Relaxed crystal structures

BaAuAs (P63/mmc), relaxed in r2SCAN+rVV10:
{"group": "P6_3/mmc", "cell": {"a": 4.552, "c": 9.031}, "sites": [["Ba", "2a", 0, 0, 0], ["Au", "2c", "1/3", "2/3", 0.25], ["As", "2d", "1/3", "2/3", 0.75]]}

BaAlSi (P63/mmc), relaxed in r2SCAN+rVV10:
{"group": "P6_3/mmc", "cell": {"a": 4.292, "c": 10.351}, "sites": [["Ba", "2a", 0, 0, 0], ["Al", "2c", "1/3", "2/3", 0.25], ["Si", "2d", "1/3", "2/3", 0.75]]}

BaMgPt (P4/nmm), relaxed in r2SCAN+rVV10:
{"group": "P4/nmm", "origin": 2, "cell": {"a": 4.406, "c": 8.18}, "sites": [["Ba", "2c", 0.25, 0.25, 0.3419], ["Mg", "2a", 0.75, 0.25, 0], ["Pt", "2c", 0.25, 0.25, 0.8027]]}

LiBaIr (P4/nmm), relaxed in r2SCAN+rVV10:
{"group": "P4/nmm", "origin": 2, "cell": {"a": 4.243, "c": 7.378}, "sites": [["Ba", "2c", 0.25, 0.25, 0.3302], ["Li", "2a", 0.75, 0.25, 0], ["Ir", "2c", 0.25, 0.25, 0.7833]]}

BaCaPt (P4/nmm), relaxed in r2SCAN+rVV10:
{"group": "P4/nmm", "origin": 2, "cell": {"a": 4.777, "c": 8.056}, "sites": [["Ba", "2c", 0.25, 0.25, 0.3659], ["Ca", "2a", 0.75, 0.25, 0], ["Pt", "2c", 0.25, 0.25, 0.7786]]}

BaPtZn (P4/nmm), relaxed in r2SCAN+rVV10:
{"group": "P4/nmm", "origin": 2, "cell": {"a": 4.465, "c": 7.396}, "sites": [["Ba", "2c", 0.25, 0.25, 0.3349], ["Zn", "2a", 0.75, 0.25, 0], ["Pt", "2c", 0.25, 0.25, 0.8178]]}

BaPtCd (P4/nmm), relaxed in r2SCAN+rVV10:
{"group": "P4/nmm", "origin": 2, "cell": {"a": 4.482, "c": 7.973}, "sites": [["Ba", "2c", 0.25, 0.25, 0.3439], ["Cd", "2a", 0.75, 0.25, 0], ["Pt", "2c", 0.25, 0.25, 0.7801]]}

BaPtZn (P63/mmc), relaxed in r2SCAN+rVV10:
{"group": "P6_3/mmc", "cell": {"a": 4.418, "c": 9.068}, "sites": [["Ba", "2a", 0, 0, 0], ["Zn", "2c", "1/3", "2/3", 0.25], ["Pt", "2d", "1/3", "2/3", 0.75]]}

BaPtZn (Pnma), relaxed in r2SCAN+rVV10:
{"group": "Pnma", "cell": {"a": 7.659, "b": 4.624, "c": 7.954}, "sites": [["Ba", "4c", 0.0102, 0.25, 0.6889], ["Zn", "4c", 0.1581, 0.25, 0.0771], ["Pt", "4c", 0.3056, 0.25, 0.4022]]}
